Relaxed point defects in LaBi4Rb5Te10 (C2/m)

Each is one defect in a periodic cell, named by the atoms that it adds and removes. Nearby atoms may have rearranged, and its site needn't be the most stable one. Unless it was free, the lattice is the bulk crystal's, which may come from another functional.

One Te vacancy (Bi12La3Rb15Te29), relaxed in r2SCAN+rVV10:
59
Lattice="-10.614 0 8.4745 9.2971 -11.4943 -16.9491 -9.2971 -11.4943 16.9491" pbc="T T T"
Rb 3.979 -11.492 -12.701
Te 5.29 -13.854 -10.245
Te 1.412 -11.426 -10.18
Te 5.294 -9.117 -10.249
Bi 2.778 -9.15 -8.539
Bi 2.647 -13.822 -8.428
La -1.303 -11.482 -8.425
Te 0.035 -13.857 -6.701
Te 0.078 -9.107 -6.699
Rb -2.651 -13.827 -4.251
Rb 1.323 -16.142 -4.245
Rb 1.338 -11.512 -4.24
Rb -2.605 -9.179 -4.241
Rb 1.385 -6.845 -4.24
Te -1.271 -11.508 -1.771
Te -1.258 -6.906 -1.774
Te -1.318 -16.075 -1.713
Bi -0.062 -9.111 -0.064
Bi -0.07 -4.684 -0.056
Bi -3.966 -16.11 -0.037
La -3.96 -11.502 0.007
Bi -4.422 -6.911 0.214
Te -2.639 -18.407 1.718
Te -6.628 -16.077 1.723
Te -2.679 -9.09 1.738
Te -2.711 -4.635 1.713
Te -2.64 -13.866 1.781
Te -6.651 -11.471 1.776
Rb -5.292 -18.333 4.216
Rb -5.313 -13.793 4.248
Rb -5.291 -9.183 4.214
Rb -5.306 -4.653 4.223
Te -7.932 -18.399 6.737
Te -3.951 -11.493 6.71
Te -7.952 -9.155 6.695
Te -3.978 -6.912 6.732
Te -4.016 -16.092 6.769
Te -7.971 -13.899 6.771
Te -7.955 -4.564 6.751
Bi -6.603 -16.095 8.375
Bi -10.602 -18.37 8.522
La -6.631 -11.481 8.519
Bi -6.655 -6.887 8.464
Bi -10.634 -13.801 8.558
Te -9.281 -16.083 10.225
Te -9.286 -6.914 10.181
Te -9.342 -11.493 10.258
Rb -11.934 -16.145 12.734
Rb -7.978 -13.763 12.737
Rb -11.957 -11.47 12.709
Rb -7.976 -9.187 12.71
Rb -11.918 -6.857 12.709
Te -10.651 -13.839 15.204
Te -10.632 -9.142 15.201
Bi -13.266 -9.19 16.926
Bi -13.264 -13.809 16.999
Te -15.902 -13.865 18.737
Te -12.009 -11.493 18.734
Te -15.899 -9.116 18.721
